Relaxed structures: P4/mbm YB4(001) on I41/a CaWO4(001)

1 cell of YB4(001) on 2 of CaWO4(001), with [010] along [110]; the film is strained by +4.1% and +4.1% in the plane and −0.8% along its normal. The learned potential PET-MAD placed the film on the substrate, for up to three pairs of terminations. DFT then relaxed up to 6 Å on each side of the interface, with the rest of the substrate held and the rest of the film rigid, and the same atoms of each slab alone.

The interface (48 B, 14 Ca, 56 O, 14 W and 12 Y atoms), relaxed in r2SCAN+rVV10:
144
Lattice="5.2217 5.2217 0 -5.2217 5.2217 0 0 0 44.8" pbc="T T F"
O -0.893 1.166 6.733
O 0.888 4.069 6.733
O -0.893 6.388 6.733
O 0.888 9.291 6.733
W -0.005 0.004 7.718
Ca 2.607 2.612 7.742
W -0.005 5.226 7.718
Ca 2.607 7.833 7.742
O -1.293 4.314 8.617
O 3.929 4.314 8.617
O -3.935 6.133 8.62
O 1.287 6.133 8.62
O -1.254 1.751 9.531
O 1.252 3.473 9.534
O -1.254 6.973 9.531
O 1.252 8.695 9.534
W -0.001 2.611 10.48
Ca -2.612 5.222 10.472
Ca 2.609 5.222 10.472
W -0.001 7.832 10.48
O 0.816 1.363 11.46
O -0.818 3.86 11.46
O 0.816 6.584 11.46
O -0.818 9.082 11.46
O -3.429 3.871 12.345
O 1.793 3.87 12.345
O -1.793 6.573 12.345
O 3.429 6.573 12.345
Ca 0 0 13.323
W -2.611 2.611 13.323
W 2.611 2.611 13.323
Ca 0 5.222 13.323
O 1.351 1.793 14.301
O -1.351 3.429 14.301
O 1.351 7.014 14.301
O -1.351 8.651 14.301
O -3.871 4.404 15.159
O 1.351 4.404 15.159
O -1.351 6.04 15.159
O 3.87 6.04 15.159
Ca 0 2.611 16.137
W -2.611 5.222 16.137
W 2.611 5.222 16.137
Ca 0 7.833 16.137
O -1.793 3.962 17.115
O 3.429 3.962 17.115
O -3.429 6.481 17.115
O 1.793 6.481 17.115
O -0.818 1.26 17.974
O 0.818 3.962 17.974
O -0.818 6.481 17.974
O 0.818 9.184 17.974
W 0 0 18.952
Ca -2.611 2.611 18.952
Ca 2.611 2.611 18.952
W 0 5.222 18.952
O -1.26 4.404 19.93
O 3.962 4.403 19.93
O -3.962 6.04 19.93
O 1.26 6.04 19.93
O -1.286 7.023 20.739
O 1.332 8.658 20.804
O -1.195 1.749 20.865
O 1.213 3.376 20.895
Ca -2.592 5.269 21.683
W 0.02 7.814 21.692
W -0.032 2.599 21.915
Ca 2.63 5.235 21.867
O -0.947 3.919 22.675
O 0.819 6.586 22.677
O -0.675 9.078 22.741
O 0.91 1.405 22.975
O -1.799 6.438 23.548
O 1.678 3.864 23.633
O 3.509 6.519 23.667
W 2.385 2.394 24.426
Ca -0.064 5.243 24.51
Ca 5.061 5.09 24.715
W -2.367 2.479 24.936
O -3.38 4.024 25.241
O -0.71 3.228 25.35
O -1.515 8.436 25.387
O 1.475 6.549 25.48
O 1.516 1.57 25.832
Y 0.003 2.715 27.383
Y -3.186 4.826 27.411
Y 2.032 6.073 27.517
Y -1.235 7.987 27.548
B 4.664 5.333 27.936
B -0.595 5.378 27.921
B 0.536 0.84 29.229
B 2.036 3.692 29.199
B -1.281 4.261 29.214
B 0.513 4.656 29.21
B 3.566 4.669 29.243
B 0.115 6.456 29.242
B 3.961 6.466 29.236
B 1.095 7.977 29.241
B -2.249 2.756 29.252
B -1.677 6.064 29.255
B -3.179 7.042 29.27
B 0.139 9.492 29.252
B -0.574 5.345 30.43
B 4.654 5.377 30.433
Y 0.127 2.769 31.204
Y -3.166 4.68 31.215
Y 2.027 6.068 31.236
Y -1.275 7.956 31.249
B -0.57 5.354 32.051
B 4.647 5.375 32.055
B 0.527 0.865 33.235
B -2.259 2.746 33.233
B 2.048 3.679 33.236
B -1.273 4.253 33.236
B 3.551 4.645 33.237
B 0.544 4.667 33.234
B -1.683 6.065 33.234
B 0.128 6.479 33.234
B 3.929 6.466 33.235
B -3.19 7.054 33.234
B 1.116 7.985 33.234
B 0.15 9.49 33.235
B -0.57 5.367 34.422
B 4.652 5.368 34.423
Y 0.077 2.756 35.23
Y -3.181 4.711 35.231
Y 2.039 6.015 35.228
Y -1.227 7.975 35.228
B -0.573 5.367 36.065
B 4.648 5.365 36.065
B -2.301 2.754 37.003
B 2.037 3.638 37.008
B -3.186 7.094 37.003
B 1.155 7.976 37.008
B 0.579 0.914 37.184
B -1.343 4.213 37.175
B 0.576 4.595 37.181
B 3.496 4.593 37.176
B -1.733 6.132 37.176
B 0.198 6.517 37.184
B 3.876 6.518 37.181
B 0.191 9.431 37.177
B -0.579 5.367 38.08
B 4.648 5.365 38.08

The strained slab of P4/mbm YB4(001) alone (48 B and 12 Y atoms), relaxed in r2SCAN+rVV10:
60
Lattice="5.2217 5.2217 0 -5.2217 5.2217 0 0 0 24" pbc="T T F"
Y 0.098 2.718 6.723
Y -3.142 4.7 6.723
Y 2.079 5.958 6.723
Y -1.162 7.94 6.723
B -0.532 5.329 7.099
B 4.689 5.329 7.099
B 0.576 0.799 8.424
B -2.176 2.718 8.427
B 2.079 3.684 8.428
B -1.224 4.221 8.424
B 0.576 4.637 8.424
B 3.582 4.636 8.425
B -1.639 6.021 8.424
B 0.16 6.437 8.424
B 3.998 6.437 8.424
B -3.143 6.973 8.427
B 1.113 7.94 8.427
B 0.16 9.443 8.424
B -0.532 5.328 9.618
B 4.69 5.329 9.619
Y 0.129 2.719 10.396
Y -3.142 4.669 10.396
Y 2.079 5.989 10.395
Y -1.191 7.939 10.396
B -0.531 5.327 11.234
B 4.689 5.329 11.235
B 0.567 0.827 12.419
B -2.219 2.709 12.417
B 2.088 3.642 12.42
B -1.233 4.215 12.419
B 0.584 4.63 12.418
B 3.591 4.608 12.421
B -1.643 6.028 12.418
B 0.168 6.441 12.418
B 3.968 6.429 12.419
B -3.15 7.016 12.418
B 1.156 7.948 12.418
B 0.19 9.453 12.419
B -0.53 5.329 13.606
B 4.692 5.331 13.607
Y 0.117 2.718 14.414
Y -3.141 4.673 14.415
Y 2.079 5.977 14.411
Y -1.187 7.938 14.412
B -0.534 5.33 15.248
B 4.688 5.328 15.248
B -2.261 2.717 16.187
B 2.077 3.601 16.192
B -3.147 7.057 16.187
B 1.195 7.939 16.192
B 0.619 0.877 16.367
B -1.303 4.176 16.359
B 0.616 4.558 16.365
B 3.536 4.556 16.36
B -1.693 6.095 16.36
B 0.238 6.479 16.367
B 3.916 6.481 16.365
B 0.231 9.393 16.361
B -0.539 5.329 17.264
B 4.688 5.328 17.264

The interface (48 B, 14 Ca, 56 O, 14 W and 12 Y atoms), relaxed in r2SCAN+rVV10:
144
Lattice="5.2217 5.2217 0 -5.2217 5.2217 0 0 0 46.08" pbc="T T F"
O -0.893 1.166 7.13
O 0.888 4.069 7.13
O -0.893 6.388 7.13
O 0.888 9.291 7.13
W -0.005 0.004 8.115
Ca 2.607 2.612 8.139
W -0.005 5.226 8.115
Ca 2.607 7.833 8.139
O -1.293 4.314 9.014
O 3.929 4.314 9.014
O -3.935 6.133 9.017
O 1.287 6.133 9.017
O -1.254 1.751 9.928
O 1.252 3.473 9.931
O -1.254 6.973 9.928
O 1.252 8.695 9.931
W -0.001 2.611 10.877
Ca -2.612 5.222 10.869
Ca 2.609 5.222 10.869
W -0.001 7.832 10.877
O 0.816 1.363 11.856
O -0.818 3.86 11.857
O 0.816 6.584 11.856
O -0.818 9.082 11.857
O -3.429 3.871 12.742
O 1.793 3.87 12.742
O -1.793 6.573 12.742
O 3.429 6.573 12.742
Ca 0 0 13.72
W -2.611 2.611 13.72
W 2.611 2.611 13.72
Ca 0 5.222 13.72
O 1.351 1.793 14.698
O -1.351 3.429 14.698
O 1.351 7.014 14.698
O -1.351 8.651 14.698
O -3.871 4.404 15.556
O 1.351 4.404 15.556
O -1.351 6.04 15.556
O 3.87 6.04 15.556
Ca 0 2.611 16.534
W -2.611 5.222 16.534
W 2.611 5.222 16.534
Ca 0 7.833 16.534
O -1.793 3.962 17.512
O 3.429 3.962 17.512
O -3.429 6.481 17.512
O 1.793 6.481 17.512
O -0.818 1.26 18.371
O 0.818 3.962 18.371
O -0.818 6.481 18.371
O 0.818 9.184 18.371
W 0 0 19.349
Ca -2.611 2.611 19.349
Ca 2.611 2.611 19.349
W 0 5.222 19.349
O -1.26 4.404 20.327
O 3.962 4.403 20.327
O -3.962 6.04 20.327
O 1.26 6.04 20.327
O -1.305 1.744 21.158
O 1.33 3.439 21.202
O -1.33 7.005 21.203
O 1.304 8.7 21.156
W 0.005 2.581 22.058
W -0.004 7.864 22.058
Ca -2.645 5.22 22.265
Ca 2.646 5.224 22.264
O -0.801 3.848 23.004
O 0.804 6.598 23.003
O 0.767 1.341 23.072
O -0.765 9.104 23.072
O -3.448 3.86 24.437
O 3.451 6.587 24.439
O 1.941 3.991 24.532
O -1.938 6.456 24.533
Ca 0.001 5.223 24.644
Ca 0.002 0.002 24.966
W -2.61 2.613 25.415
W 2.612 2.613 25.485
O -1.149 3.724 25.811
O 1.15 6.724 25.81
O 0.968 1.828 25.934
O -0.966 8.621 25.934
Y 0.002 3.098 27.527
Y 0.001 7.35 27.527
B -2.61 2.613 27.907
B 2.612 2.613 27.936
B -1.53 1.857 29.171
B 1.539 1.855 29.213
B -1.922 3.725 29.176
B 1.929 3.724 29.167
B -0.888 5.228 29.242
B 0.89 5.22 29.241
B -1.926 6.724 29.167
B 1.924 6.723 29.176
B -1.536 8.593 29.213
B 1.532 8.591 29.171
B 0.003 0.924 29.309
B 0 9.524 29.309
B -2.61 2.613 30.344
B 2.612 2.613 30.357
Y -0.004 3.303 31.199
Y -3.342 5.226 31.225
Y 3.345 5.222 31.225
Y 0.008 7.146 31.2
B -2.609 2.612 31.979
B 2.611 2.613 31.986
B 0.011 0.926 33.176
B -1.494 1.914 33.174
B 1.513 1.893 33.178
B -1.91 3.726 33.174
B 1.891 3.714 33.175
B -0.922 5.233 33.174
B 0.925 5.215 33.173
B -1.887 6.737 33.175
B 1.911 6.722 33.176
B 1.501 8.534 33.174
B -1.511 8.555 33.175
B -0.006 9.523 33.174
B -2.607 2.613 34.357
B 2.613 2.614 34.358
Y -0.001 3.305 35.188
Y -3.273 5.222 35.183
Y 3.273 5.224 35.184
Y 0.002 7.14 35.191
B -2.608 2.614 35.979
B 2.612 2.615 35.979
B -0.922 5.224 37.03
B 0.921 5.225 37.031
B 0.003 0.907 37.107
B 0.002 9.539 37.103
B -1.499 1.929 37.161
B 1.501 1.93 37.163
B -1.864 3.695 37.159
B 1.863 3.696 37.158
B -1.863 6.754 37.158
B 1.863 6.753 37.158
B -1.499 8.52 37.16
B 1.501 8.519 37.161
B -2.612 2.611 38.417
B 2.612 2.614 38.417
Y -3.177 5.227 38.768
Y 3.173 5.225 38.768

The strained slab of P4/mbm YB4(001) alone (48 B and 12 Y atoms), relaxed in r2SCAN+rVV10:
60
Lattice="5.2217 5.2217 0 -5.2217 5.2217 0 0 0 25.6" pbc="T T F"
Y 0.009 3.159 7.142
Y 0.009 7.286 7.142
B -2.602 2.611 7.518
B -2.602 7.833 7.518
B -1.519 1.87 8.801
B 1.538 1.87 8.801
B -1.917 3.714 8.794
B 1.935 3.714 8.794
B -0.885 5.222 8.83
B 0.903 5.222 8.83
B -1.917 6.73 8.794
B 1.935 6.73 8.793
B -1.52 8.574 8.802
B 1.538 8.574 8.801
B 0.009 0.95 8.914
B 0.009 9.494 8.913
B -2.602 2.611 9.983
B -2.602 7.833 9.984
Y 0.009 3.288 10.803
Y -3.324 5.222 10.824
Y 3.343 5.224 10.824
Y 0.01 7.157 10.803
B -2.601 2.61 11.61
B -2.603 7.833 11.611
B 0.018 0.925 12.8
B -1.486 1.913 12.798
B 1.521 1.891 12.801
B -1.902 3.724 12.798
B 1.899 3.712 12.799
B -0.914 5.231 12.798
B 0.933 5.213 12.797
B -1.88 6.735 12.799
B 1.919 6.72 12.799
B 1.509 8.532 12.798
B -1.503 8.553 12.799
B 0.002 9.521 12.798
B -2.6 2.611 13.981
B -2.6 7.834 13.982
Y 0.007 3.303 14.812
Y -3.266 5.22 14.806
Y 3.28 5.222 14.808
Y 0.01 7.139 14.815
B -2.6 2.612 15.603
B -2.602 7.835 15.603
B 0.011 0.905 16.731
B -0.915 5.223 16.654
B 0.929 5.223 16.654
B 0.01 9.537 16.727
B -1.491 1.927 16.785
B 1.508 1.928 16.787
B -1.856 3.693 16.783
B 1.871 3.694 16.781
B -1.855 6.753 16.781
B 1.871 6.751 16.781
B -1.491 8.518 16.784
B 1.509 8.518 16.785
B -2.604 2.61 18.04
B -2.602 7.834 18.041
Y -3.169 5.226 18.392
Y 3.18 5.223 18.391

The interface (48 B, 14 Ca, 56 O, 14 W and 12 Y atoms), relaxed in r2SCAN+rVV10:
144
Lattice="5.2217 5.2217 0 -5.2217 5.2217 0 0 0 44.8" pbc="T T F"
O -0.893 1.166 6.877
O 0.888 4.069 6.876
O -0.893 6.388 6.877
O 0.888 9.291 6.876
W -0.005 0.004 7.861
Ca 2.607 2.612 7.885
W -0.005 5.226 7.861
Ca 2.607 7.833 7.885
O -1.293 4.314 8.761
O 3.929 4.314 8.761
O -3.935 6.133 8.763
O 1.287 6.133 8.763
O -1.254 1.751 9.675
O 1.252 3.473 9.677
O -1.254 6.973 9.675
O 1.252 8.695 9.677
W -0.001 2.611 10.624
Ca -2.612 5.222 10.616
Ca 2.609 5.222 10.616
W -0.001 7.832 10.624
O 0.816 1.363 11.603
O -0.818 3.86 11.603
O 0.816 6.584 11.603
O -0.818 9.082 11.603
O -3.429 3.871 12.488
O 1.793 3.87 12.488
O -1.793 6.573 12.488
O 3.429 6.573 12.488
Ca 0 0 13.466
W -2.611 2.611 13.466
W 2.611 2.611 13.466
Ca 0 5.222 13.466
O 1.351 1.793 14.444
O -1.351 3.429 14.444
O 1.351 7.014 14.444
O -1.351 8.651 14.444
O -3.871 4.404 15.303
O 1.351 4.404 15.303
O -1.351 6.04 15.303
O 3.87 6.04 15.303
Ca 0 2.611 16.281
W -2.611 5.222 16.281
W 2.611 5.222 16.281
Ca 0 7.833 16.281
O -1.793 3.962 17.259
O 3.429 3.962 17.259
O -3.429 6.481 17.259
O 1.793 6.481 17.259
O -0.818 1.26 18.117
O 0.818 3.962 18.117
O -0.818 6.481 18.117
O 0.818 9.184 18.117
W 0 0 19.095
Ca -2.611 2.611 19.095
Ca 2.611 2.611 19.095
W 0 5.222 19.095
O -1.26 4.404 20.073
O 3.962 4.403 20.073
O -3.962 6.04 20.073
O 1.26 6.04 20.073
O -1.209 1.76 20.947
O 1.209 3.45 20.959
O -1.205 6.981 20.951
O 1.205 8.674 20.962
Ca -2.622 5.23 21.926
Ca 2.6 5.229 21.919
W -0.004 2.602 21.96
W -0.004 7.824 21.966
O 0.92 1.406 22.925
O -1.012 3.755 22.932
O 0.93 6.629 22.927
O -1.023 8.973 22.935
O -3.605 3.967 23.721
O 1.623 3.968 23.721
O -1.644 6.478 23.753
O 3.561 6.474 23.75
W -2.537 2.682 24.469
W -2.508 7.924 24.463
Ca 0.012 0.051 24.9
Ca 0.008 5.236 24.885
O -1.429 3.495 25.529
O -1.406 8.736 25.535
O 1.518 1.83 25.6
O 1.474 7.057 25.602
B 1.467 1.826 27.055
B 1.438 7.054 27.058
B 0.326 1.071 28.158
B 2.535 2.535 28.225
B 0.701 2.911 28.195
B -3.049 5.921 28.202
B 0.686 5.926 28.165
B 2.532 6.304 28.2
B 0.319 7.771 28.203
B 2.155 8.134 28.218
B -0.274 4.416 28.349
B 4.036 5.33 28.346
B -2.086 4.418 28.363
B -1.184 8.741 28.358
B 1.413 1.792 29.348
B 1.409 7.017 29.349
Y -1.185 2.481 30.118
Y 2.099 4.419 30.121
Y 0.746 9.641 30.145
Y -1.187 6.343 30.155
B 1.405 1.792 30.981
B 1.41 7.011 30.983
B 0.308 1.084 32.173
B 0.701 2.901 32.171
B -2.12 4.408 32.195
B -0.277 4.408 32.205
B 4.024 5.328 32.209
B -3.098 5.915 32.172
B 0.701 5.914 32.175
B 2.517 6.306 32.172
B -2.707 7.73 32.166
B 0.31 7.73 32.172
B 2.125 8.121 32.166
B -1.198 8.706 32.194
B 1.414 1.798 33.368
B 1.416 7.021 33.37
Y -1.196 2.483 34.158
Y 2.096 4.406 34.156
Y -1.198 6.328 34.159
Y 0.722 9.631 34.157
B 1.415 1.797 34.978
B 1.415 7.02 34.978
B 0.313 1.1 36.164
B 0.717 2.898 36.163
B -2.146 4.406 36.179
B -0.246 4.408 36.178
B 4.026 5.358 36.179
B -3.11 5.917 36.166
B 0.718 5.918 36.165
B 2.516 6.32 36.164
B -2.707 7.715 36.166
B 0.313 7.717 36.163
B 2.111 8.119 36.166
B -1.197 8.677 36.18
B 1.414 1.796 37.501
B 1.415 7.017 37.501
Y -1.19 2.459 37.872
Y 2.086 4.408 37.871
Y -1.188 6.345 37.869
Y 0.745 9.631 37.871

The strained slab of P4/mbm YB4(001) alone (48 B and 12 Y atoms), relaxed in r2SCAN+rVV10:
60
Lattice="5.2217 5.2217 0 -5.2217 5.2217 0 0 0 24" pbc="T T F"
B 1.401 1.796 6.722
B 1.402 7.019 6.723
B 0.244 1.02 7.623
B 2.559 2.572 7.623
B 0.628 2.956 7.624
B -3.045 5.859 7.623
B 0.626 5.861 7.624
B 2.56 6.244 7.624
B 0.243 7.793 7.624
B 2.178 8.176 7.623
B -2.095 4.407 7.808
B -0.322 4.408 7.809
B 4.013 5.293 7.808
B -1.21 8.742 7.809
B 1.401 1.796 8.713
B 1.402 7.019 8.713
Y -1.208 2.488 9.602
Y 2.093 4.407 9.601
Y -1.209 6.327 9.602
Y 0.711 9.629 9.602
B 1.402 1.797 10.366
B 1.402 7.019 10.366
B 0.298 1.088 11.564
B 0.694 2.902 11.564
B -2.134 4.408 11.601
B -0.282 4.408 11.601
B 4.013 5.334 11.601
B -3.111 5.913 11.564
B 0.694 5.914 11.565
B 2.507 6.31 11.564
B -2.714 7.727 11.564
B 0.298 7.727 11.565
B 2.111 8.124 11.564
B -1.209 8.703 11.601
B 1.403 1.798 12.761
B 1.405 7.02 12.762
Y -1.207 2.482 13.55
Y 2.085 4.406 13.548
Y 0.711 9.631 13.549
Y -1.209 6.327 13.551
B 1.404 1.797 14.37
B 1.404 7.02 14.37
B 0.302 1.1 15.557
B 0.706 2.898 15.555
B -2.157 4.406 15.571
B -0.257 4.408 15.57
B 4.015 5.358 15.571
B -3.121 5.917 15.558
B 0.707 5.917 15.557
B 2.505 6.32 15.557
B -2.718 7.715 15.558
B 0.302 7.717 15.556
B 2.1 8.118 15.559
B -1.208 8.677 15.573
B 1.403 1.796 16.893
B 1.404 7.017 16.893
Y -1.201 2.458 17.264
Y 2.075 4.407 17.263
Y -1.199 6.344 17.261
Y 0.734 9.631 17.263
